Relaxed structures: Fm-3m NaCl(100) on P63/mmc GaSe(0001)

5 cells of NaCl(100) on 6 of GaSe(0001), with [011] along [11-20]; the film is strained by −0.5% and −4.3% in the plane and +1.1% along its normal. The learned potential PET-MAD placed the film on the substrate, for up to three pairs of terminations. DFT then relaxed up to 6 Å on each side of the interface, with the rest of the substrate held and the rest of the film rigid, and the same atoms of each slab alone.

The interface (35 Cl, 36 Ga, 35 Na and 36 Se atoms), relaxed in r2SCAN+rVV10:
142
Lattice="3.7575 0 0 0 19.5245 0 0 0 56" pbc="T T F"
Se 3.757 2.173 7.455
Se 1.878 5.427 7.455
Se 3.757 8.681 7.455
Se 1.878 11.935 7.455
Se 3.757 15.189 7.455
Se 1.878 18.443 7.455
Ga 1.877 1.087 8.619
Ga 3.755 4.341 8.619
Ga 1.877 7.596 8.619
Ga 3.755 10.85 8.619
Ga 1.877 14.104 8.619
Ga 3.755 17.358 8.619
Ga 1.88 1.085 11.059
Ga 0.001 4.339 11.059
Ga 1.88 7.593 11.059
Ga 0.001 10.847 11.059
Ga 1.88 14.101 11.059
Ga 0.001 17.355 11.059
Se 0 2.169 12.221
Se 1.879 5.423 12.221
Se 0 8.678 12.221
Se 1.879 11.932 12.221
Se 0 15.186 12.221
Se 1.879 18.44 12.221
Se 1.879 1.085 15.48
Se 0 4.339 15.48
Se 1.879 7.593 15.48
Se 0 10.847 15.48
Se 1.879 14.101 15.48
Se 0 17.355 15.48
Ga 0 2.169 16.64
Ga 1.879 5.423 16.64
Ga 0 8.678 16.64
Ga 1.879 11.932 16.64
Ga 0 15.186 16.64
Ga 1.879 18.44 16.64
Ga 0 2.169 19.073
Ga 1.879 5.423 19.073
Ga 0 8.678 19.073
Ga 1.879 11.932 19.073
Ga 0 15.186 19.073
Ga 1.879 18.44 19.073
Se 1.879 1.085 20.233
Se 0 4.339 20.233
Se 1.879 7.593 20.233
Se 0 10.847 20.233
Se 1.879 14.101 20.233
Se 0 17.355 20.233
Se 0 2.169 23.492
Se 1.879 5.423 23.492
Se 0 8.678 23.492
Se 1.879 11.932 23.492
Se 0 15.186 23.492
Se 1.879 18.44 23.492
Ga 0.001 4.342 24.645
Ga 1.875 7.589 24.64
Ga 1.875 1.084 24.651
Ga 0.002 10.847 24.659
Ga 1.877 14.098 24.661
Ga 0.001 17.358 24.662
Ga 1.874 1.093 27.089
Ga 0.004 4.345 27.073
Ga 1.877 7.575 27.069
Ga 0.007 10.832 27.105
Ga 1.884 14.093 27.115
Ga 0.006 17.365 27.115
Se 3.748 2.188 28.237
Se 1.887 5.415 28.239
Se 3.751 8.651 28.23
Se 1.89 11.913 28.274
Se 0.002 15.193 28.272
Se 1.888 18.461 28.273
Cl 0.398 5.495 31.604
Cl 0.413 13.309 31.583
Cl 0.41 17.197 31.584
Cl 0.44 1.565 31.678
Na 2.3 3.529 31.728
Na 2.296 7.46 31.729
Cl 0.433 9.423 31.67
Na 2.297 11.367 31.696
Na 2.295 15.252 31.696
Na 2.3 19.14 31.701
Na 0.424 5.496 34.439
Na 0.422 13.308 34.435
Cl 2.3 15.257 34.45
Na 0.422 17.206 34.439
Na 0.425 1.581 34.46
Cl 2.303 3.544 34.471
Cl 2.302 7.449 34.471
Na 0.423 9.412 34.459
Cl 2.302 11.366 34.463
Cl 2.303 19.148 34.465
Cl 0.427 1.594 37.261
Na 2.305 3.546 37.261
Cl 0.427 5.499 37.261
Na 2.305 7.451 37.261
Cl 0.427 9.404 37.261
Na 2.305 11.356 37.261
Cl 0.427 13.309 37.261
Na 2.305 15.261 37.261
Cl 0.427 17.213 37.261
Na 2.305 19.166 37.261
Na 0.427 1.594 40.068
Cl 2.305 3.546 40.068
Na 0.427 5.499 40.068
Cl 2.305 7.451 40.068
Na 0.427 9.404 40.068
Cl 2.305 11.356 40.068
Na 0.427 13.309 40.068
Cl 2.305 15.261 40.068
Na 0.427 17.213 40.068
Cl 2.305 19.166 40.068
Cl 0.427 1.594 42.875
Na 2.305 3.546 42.875
Cl 0.427 5.499 42.875
Na 2.305 7.451 42.875
Cl 0.427 9.404 42.875
Na 2.305 11.356 42.875
Cl 0.427 13.309 42.875
Na 2.305 15.261 42.875
Cl 0.427 17.213 42.875
Na 2.305 19.166 42.875
Na 0.437 1.597 45.698
Cl 2.311 3.546 45.667
Na 0.437 5.502 45.698
Cl 2.311 7.451 45.667
Na 0.437 9.407 45.698
Cl 2.311 11.356 45.667
Na 0.437 13.312 45.698
Cl 2.311 15.261 45.667
Na 0.437 17.217 45.698
Cl 2.311 19.166 45.667
Na 2.309 3.545 48.428
Na 2.309 7.45 48.428
Na 2.309 11.355 48.428
Na 2.309 15.26 48.428
Na 2.309 19.164 48.428
Cl 0.43 1.591 48.544
Cl 0.43 5.496 48.544
Cl 0.43 9.401 48.544
Cl 0.43 13.306 48.544
Cl 0.43 17.211 48.544

The strained slab of Fm-3m NaCl(100) alone (35 Cl and 35 Na atoms), relaxed in r2SCAN+rVV10:
70
Lattice="3.7575 0 0 0 19.5245 0 0 0 30.24" pbc="T T F"
Cl 0.427 1.587 6.65
Cl 0.429 5.493 6.647
Cl 0.429 9.398 6.649
Cl 0.427 17.207 6.65
Cl 0.43 13.303 6.652
Na 2.307 3.541 6.768
Na 2.306 7.447 6.767
Na 2.308 11.353 6.768
Na 2.308 15.255 6.768
Na 2.306 19.16 6.767
Na 0.431 1.589 9.482
Cl 2.308 3.541 9.519
Na 0.429 5.494 9.478
Cl 2.309 7.446 9.519
Na 0.431 9.4 9.481
Cl 2.31 11.35 9.519
Na 0.43 13.303 9.486
Cl 2.306 15.256 9.52
Na 0.429 17.209 9.478
Cl 2.31 19.16 9.519
Cl 0.427 1.594 12.31
Na 2.305 3.546 12.31
Cl 0.427 5.499 12.31
Na 2.305 7.451 12.31
Cl 0.427 9.404 12.31
Na 2.305 11.356 12.31
Cl 0.427 13.309 12.31
Na 2.305 15.261 12.31
Cl 0.427 17.213 12.31
Na 2.305 19.166 12.31
Na 0.427 1.594 15.117
Cl 2.305 3.546 15.117
Na 0.427 5.499 15.117
Cl 2.305 7.451 15.117
Na 0.427 9.404 15.117
Cl 2.305 11.356 15.117
Na 0.427 13.309 15.117
Cl 2.305 15.261 15.117
Na 0.427 17.213 15.117
Cl 2.305 19.166 15.117
Cl 0.427 1.594 17.924
Na 2.305 3.546 17.924
Cl 0.427 5.499 17.924
Na 2.305 7.451 17.924
Cl 0.427 9.404 17.924
Na 2.305 11.356 17.924
Cl 0.427 13.309 17.924
Na 2.305 15.261 17.924
Cl 0.427 17.213 17.924
Na 2.305 19.166 17.924
Na 0.437 1.597 20.747
Cl 2.311 3.546 20.716
Na 0.437 5.502 20.747
Cl 2.311 7.451 20.716
Na 0.437 9.407 20.747
Cl 2.311 11.356 20.716
Na 0.437 13.312 20.747
Cl 2.311 15.261 20.716
Na 0.437 17.217 20.747
Cl 2.311 19.166 20.716
Na 2.309 3.545 23.477
Na 2.309 7.45 23.477
Na 2.309 11.355 23.477
Na 2.309 15.26 23.477
Na 2.309 19.164 23.477
Cl 0.43 1.591 23.593
Cl 0.43 5.496 23.593
Cl 0.43 9.401 23.593
Cl 0.43 13.306 23.593
Cl 0.43 17.211 23.593
